Relaxed structures from a DFT study of the reaction SiH2Cl2(g) → SiHCl2* + H* (dissociative adsorption) at the two atoms of one dimer (bare Si and bare Si) on clean Si(001)-2×1, with one Ga atom just under the site

They can include metastable forms and reference structures, such as a clean host or a free molecule. Learned potentials proposed many of the starting structures, and made any amorphous part.

A slab (Cl2GaH34Si112, net moment 1 μB), relaxed in r2SCAN+rVV10 with the first 64 atoms held:
149
Lattice="15.3748 0 0 0 15.3748 0 0 0 27.5" pbc="T T F"
H 1.922 0.789 6
H 5.766 0.789 6
H 9.609 0.789 6
H 13.453 0.789 6
H 1.922 3.055 6
H 5.766 3.055 6
H 9.609 3.055 6
H 13.453 3.055 6
H 1.922 4.633 6
H 5.766 4.633 6
H 9.609 4.633 6
H 13.453 4.633 6
H 1.922 6.899 6
H 5.766 6.899 6
H 9.609 6.899 6
H 13.453 6.899 6
H 1.922 8.476 6
H 5.766 8.476 6
H 9.609 8.476 6
H 13.453 8.476 6
H 1.922 10.742 6
H 5.766 10.742 6
H 9.609 10.742 6
H 13.453 10.742 6
H 1.922 12.32 6
H 5.766 12.32 6
H 9.609 12.32 6
H 13.453 12.32 6
H 1.922 14.586 6
H 5.766 14.586 6
H 9.609 14.586 6
H 13.453 14.586 6
Si 1.922 1.922 6.968
Si 5.766 1.922 6.968
Si 9.609 1.922 6.968
Si 13.453 1.922 6.968
Si 1.922 5.766 6.968
Si 5.766 5.766 6.968
Si 9.609 5.766 6.968
Si 13.453 5.766 6.968
Si 1.922 9.609 6.968
Si 5.766 9.609 6.968
Si 9.609 9.609 6.968
Si 13.453 9.609 6.968
Si 1.922 13.453 6.968
Si 5.766 13.453 6.968
Si 9.609 13.453 6.968
Si 13.453 13.453 6.968
Si 0 1.922 8.327
Si 3.844 1.922 8.327
Si 7.687 1.922 8.327
Si 11.531 1.922 8.327
Si 0 5.766 8.327
Si 3.844 5.766 8.327
Si 7.687 5.766 8.327
Si 11.531 5.766 8.327
Si 0 9.609 8.327
Si 3.844 9.609 8.327
Si 7.687 9.609 8.327
Si 11.531 9.609 8.327
Si 0 13.453 8.327
Si 3.844 13.453 8.327
Si 7.687 13.453 8.327
Si 11.531 13.453 8.327
Si 7.671 0 9.683
Si 11.597 0 9.679
Si 3.859 3.84 9.682
Si 7.629 3.848 9.695
Si 11.54 3.844 9.687
Si 15.306 3.844 9.678
Si 3.901 7.693 9.676
Si 7.672 7.681 9.7
Si 11.582 7.684 9.689
Si 15.356 7.69 9.68
Si 3.867 11.53 9.688
Si 7.626 11.53 9.685
Si 11.549 11.534 9.683
Si 15.317 11.532 9.679
Si 3.907 15.373 9.677
Si 15.367 15.373 9.678
Si 1.886 3.839 10.933
Si 1.948 7.69 10.936
Si 1.896 11.527 10.94
Si 9.583 11.526 10.943
Si 1.957 15.371 10.939
Si 9.642 15.368 10.938
Si 9.585 3.868 10.967
Si 9.639 7.661 10.976
Si 5.728 3.857 11.142
Si 13.421 3.85 11.137
Si 5.774 7.691 11.135
Si 13.481 7.696 11.132
Si 13.431 11.538 11.129
Si 5.79 15.367 11.134
Si 13.493 15.368 11.125
Si 5.742 11.522 11.152
Si 1.925 1.919 12.263
Si 9.637 1.927 12.256
Si 1.882 5.763 12.253
Si 1.927 9.607 12.273
Si 9.617 9.607 12.266
Si 1.927 13.449 12.265
Si 9.616 13.453 12.273
Si 9.606 5.741 12.36
Si 5.743 1.919 12.53
Si 13.48 1.912 12.521
Si 5.689 5.782 12.537
Si 13.456 5.779 12.542
Si 13.458 9.624 12.532
Si 13.464 13.455 12.542
Si 5.782 9.6 12.567
Si 5.766 13.451 12.552
Si 3.732 1.813 13.808
Si 11.468 1.796 13.766
Si 7.781 1.909 13.758
Si 0.111 2.026 13.798
Si 0.087 5.657 13.792
Si 3.681 5.88 13.776
Si 11.472 5.939 13.828
Si 3.744 9.498 13.813
Si 11.444 9.523 13.791
Si 0.099 9.73 13.795
Si 7.833 9.719 13.804
Si 0.113 13.345 13.8
Si 7.791 13.322 13.814
Si 3.738 13.556 13.806
Si 11.442 13.566 13.799
Ga 7.649 5.799 13.882
Si 0.995 -0.001 14.536
Si 2.835 3.845 14.527
Si 10.749 3.857 14.542
Si 0.955 7.694 14.522
Si 2.852 11.526 14.54
Si 10.548 11.542 14.523
Si 8.731 15.31 14.522
Si 8.691 7.749 14.729
Si 8.475 3.823 14.888
Si 3.169 7.681 15.249
Si 10.949 0.005 15.265
Si 0.612 3.845 15.255
Si 11.003 7.752 15.314
Si 0.627 11.533 15.267
Si 8.331 11.527 15.262
Si 3.217 15.372 15.266
H 5.879 6.902 16.27
H 8.075 8.021 16.499
Si 6.745 7.675 17.17
Cl 5.884 9.447 17.639
Cl 7.243 6.592 18.807

A slab (Cl2GaH34Si112, net moment 1 μB), relaxed in r2SCAN+rVV10 with the first 64 atoms held:
149
Lattice="15.3748 0 0 0 15.3748 0 0 0 27.5" pbc="T T F"
H 1.922 0.789 6
H 5.766 0.789 6
H 9.609 0.789 6
H 13.453 0.789 6
H 1.922 3.055 6
H 5.766 3.055 6
H 9.609 3.055 6
H 13.453 3.055 6
H 1.922 4.633 6
H 5.766 4.633 6
H 9.609 4.633 6
H 13.453 4.633 6
H 1.922 6.899 6
H 5.766 6.899 6
H 9.609 6.899 6
H 13.453 6.899 6
H 1.922 8.476 6
H 5.766 8.476 6
H 9.609 8.476 6
H 13.453 8.476 6
H 1.922 10.742 6
H 5.766 10.742 6
H 9.609 10.742 6
H 13.453 10.742 6
H 1.922 12.32 6
H 5.766 12.32 6
H 9.609 12.32 6
H 13.453 12.32 6
H 1.922 14.586 6
H 5.766 14.586 6
H 9.609 14.586 6
H 13.453 14.586 6
Si 1.922 1.922 6.968
Si 5.766 1.922 6.968
Si 9.609 1.922 6.968
Si 13.453 1.922 6.968
Si 1.922 5.766 6.968
Si 5.766 5.766 6.968
Si 9.609 5.766 6.968
Si 13.453 5.766 6.968
Si 1.922 9.609 6.968
Si 5.766 9.609 6.968
Si 9.609 9.609 6.968
Si 13.453 9.609 6.968
Si 1.922 13.453 6.968
Si 5.766 13.453 6.968
Si 9.609 13.453 6.968
Si 13.453 13.453 6.968
Si 0 1.922 8.327
Si 3.844 1.922 8.327
Si 7.687 1.922 8.327
Si 11.531 1.922 8.327
Si 0 5.766 8.327
Si 3.844 5.766 8.327
Si 7.687 5.766 8.327
Si 11.531 5.766 8.327
Si 0 9.609 8.327
Si 3.844 9.609 8.327
Si 7.687 9.609 8.327
Si 11.531 9.609 8.327
Si 0 13.453 8.327
Si 3.844 13.453 8.327
Si 7.687 13.453 8.327
Si 11.531 13.453 8.327
Si 7.67 0 9.683
Si 11.598 -0.001 9.679
Si 3.857 3.84 9.681
Si 7.628 3.848 9.695
Si 11.535 3.847 9.692
Si 15.304 3.844 9.678
Si 3.902 7.692 9.675
Si 7.673 7.682 9.7
Si 11.584 7.683 9.689
Si 15.357 7.69 9.681
Si 3.866 11.53 9.687
Si 7.627 11.531 9.684
Si 11.553 11.535 9.682
Si 15.319 11.532 9.679
Si 3.907 15.372 9.677
Si 15.367 15.373 9.678
Si 1.884 3.838 10.931
Si 1.949 7.689 10.936
Si 1.896 11.526 10.941
Si 9.586 11.534 10.938
Si 1.957 15.371 10.939
Si 9.642 15.372 10.937
Si 9.578 3.881 10.975
Si 9.642 7.664 10.976
Si 5.726 3.854 11.14
Si 13.419 3.851 11.139
Si 5.776 7.687 11.135
Si 13.481 7.694 11.133
Si 5.742 11.521 11.148
Si 13.433 11.535 11.131
Si 5.79 15.366 11.134
Si 13.493 15.368 11.126
Si 1.924 1.919 12.263
Si 9.634 1.932 12.252
Si 1.881 5.761 12.25
Si 1.932 9.605 12.273
Si 9.625 9.615 12.256
Si 1.928 13.449 12.265
Si 9.616 13.456 12.275
Si 9.594 5.757 12.376
Si 5.744 1.916 12.53
Si 13.479 1.912 12.521
Si 5.688 5.775 12.535
Si 13.456 5.779 12.548
Si 13.465 9.62 12.536
Si 13.466 13.454 12.542
Si 5.783 9.598 12.561
Si 5.766 13.448 12.55
Si 3.732 1.812 13.807
Si 11.464 1.799 13.763
Si 7.784 1.903 13.757
Si 0.111 2.025 13.797
Si 0.092 5.657 13.796
Si 3.681 5.875 13.771
Si 11.472 5.939 13.839
Si 3.75 9.493 13.813
Si 11.447 9.522 13.789
Si 0.109 9.719 13.799
Si 7.837 9.709 13.783
Si 0.114 13.343 13.801
Si 7.787 13.312 13.816
Si 3.739 13.553 13.804
Si 11.445 13.566 13.8
Ga 7.624 5.773 13.917
Si 2.833 3.843 14.526
Si 10.737 3.858 14.543
Si 0.98 7.686 14.531
Si 2.859 11.521 14.54
Si 10.553 11.541 14.521
Si 8.729 15.299 14.519
Si 0.995 15.372 14.535
Si 8.672 7.733 14.708
Si 8.465 3.802 14.924
Si 10.946 0.006 15.262
Si 0.611 3.842 15.257
Si 3.199 7.673 15.256
Si 10.975 7.754 15.305
Si 0.634 11.529 15.262
Si 8.332 11.511 15.251
Si 3.217 15.369 15.263
H 7.908 8.116 16.452
Cl 5.762 9.614 17.618
Si 7.412 8.459 17.844
H 7.065 7.212 18.543
Cl 8.908 9.416 18.812

A slab (Cl2GaH34Si112, net moment 1 μB), relaxed in r2SCAN+rVV10 with the first 64 atoms held:
149
Lattice="15.3748 0 0 0 15.3748 0 0 0 27.5" pbc="T T F"
H 1.922 0.789 6
H 5.766 0.789 6
H 9.609 0.789 6
H 13.453 0.789 6
H 1.922 3.055 6
H 5.766 3.055 6
H 9.609 3.055 6
H 13.453 3.055 6
H 1.922 4.633 6
H 5.766 4.633 6
H 9.609 4.633 6
H 13.453 4.633 6
H 1.922 6.899 6
H 5.766 6.899 6
H 9.609 6.899 6
H 13.453 6.899 6
H 1.922 8.476 6
H 5.766 8.476 6
H 9.609 8.476 6
H 13.453 8.476 6
H 1.922 10.742 6
H 5.766 10.742 6
H 9.609 10.742 6
H 13.453 10.742 6
H 1.922 12.32 6
H 5.766 12.32 6
H 9.609 12.32 6
H 13.453 12.32 6
H 1.922 14.586 6
H 5.766 14.586 6
H 9.609 14.586 6
H 13.453 14.586 6
Si 1.922 1.922 6.968
Si 5.766 1.922 6.968
Si 9.609 1.922 6.968
Si 13.453 1.922 6.968
Si 1.922 5.766 6.968
Si 5.766 5.766 6.968
Si 9.609 5.766 6.968
Si 13.453 5.766 6.968
Si 1.922 9.609 6.968
Si 5.766 9.609 6.968
Si 9.609 9.609 6.968
Si 13.453 9.609 6.968
Si 1.922 13.453 6.968
Si 5.766 13.453 6.968
Si 9.609 13.453 6.968
Si 13.453 13.453 6.968
Si 0 1.922 8.327
Si 3.844 1.922 8.327
Si 7.687 1.922 8.327
Si 11.531 1.922 8.327
Si 0 5.766 8.327
Si 3.844 5.766 8.327
Si 7.687 5.766 8.327
Si 11.531 5.766 8.327
Si 0 9.609 8.327
Si 3.844 9.609 8.327
Si 7.687 9.609 8.327
Si 11.531 9.609 8.327
Si 0 13.453 8.327
Si 3.844 13.453 8.327
Si 7.687 13.453 8.327
Si 11.531 13.453 8.327
Si 7.67 0 9.683
Si 11.598 -0.001 9.679
Si 3.857 3.84 9.68
Si 7.628 3.848 9.693
Si 11.539 3.846 9.69
Si 15.306 3.844 9.678
Si 3.903 7.692 9.675
Si 7.674 7.681 9.701
Si 11.583 7.684 9.691
Si 15.356 7.69 9.682
Si 3.866 11.53 9.687
Si 7.626 11.53 9.683
Si 11.552 11.534 9.683
Si 15.318 11.533 9.679
Si 3.906 15.373 9.677
Si 15.365 15.372 9.679
Si 1.885 3.84 10.933
Si 1.949 7.689 10.936
Si 1.895 11.527 10.941
Si 9.584 11.526 10.937
Si 1.956 15.372 10.939
Si 9.641 15.366 10.936
Si 9.581 3.872 10.968
Si 9.642 7.658 10.981
Si 5.726 3.855 11.138
Si 13.422 3.853 11.138
Si 5.776 7.688 11.134
Si 13.481 7.697 11.135
Si 5.742 11.522 11.148
Si 13.433 11.537 11.132
Si 5.789 15.367 11.133
Si 13.491 15.368 11.127
Si 9.633 1.926 12.248
Si 1.923 1.92 12.263
Si 1.885 5.763 12.254
Si 1.93 9.606 12.271
Si 9.614 9.609 12.263
Si 9.613 13.449 12.272
Si 1.927 13.451 12.265
Si 9.595 5.742 12.372
Si 5.742 1.918 12.526
Si 13.48 1.915 12.521
Si 5.689 5.776 12.533
Si 13.462 5.781 12.548
Si 13.464 9.624 12.538
Si 5.766 13.45 12.548
Si 13.462 13.454 12.545
Si 5.784 9.6 12.561
Si 3.732 1.815 13.805
Si 11.462 1.807 13.758
Si 7.781 1.909 13.75
Si 0.111 2.028 13.799
Si 0.096 5.663 13.8
Si 3.686 5.881 13.776
Si 11.477 5.939 13.834
Si 3.749 9.497 13.807
Si 11.442 9.541 13.788
Si 0.11 9.72 13.801
Si 7.83 9.717 13.799
Si 0.113 13.346 13.801
Si 7.787 13.313 13.814
Si 3.741 13.557 13.803
Si 11.436 13.567 13.802
Ga 7.631 5.782 13.903
Si 0.995 0 14.535
Si 2.836 3.847 14.525
Si 10.734 3.864 14.542
Si 0.987 7.691 14.537
Si 2.861 11.525 14.535
Si 10.529 11.55 14.533
Si 8.722 15.306 14.516
Si 8.656 7.739 14.718
Si 8.458 3.808 14.919
Si 10.94 0.014 15.256
Si 0.615 3.844 15.258
Si 3.209 7.682 15.262
Si 10.966 7.761 15.28
Si 0.638 11.532 15.259
Si 8.307 11.52 15.275
Si 3.218 15.373 15.263
Cl 7.603 8.037 17.248
H 9.497 5.871 17.394
Si 8.828 6.767 18.35
H 7.933 6.074 19.291
Cl 10.179 7.867 19.384
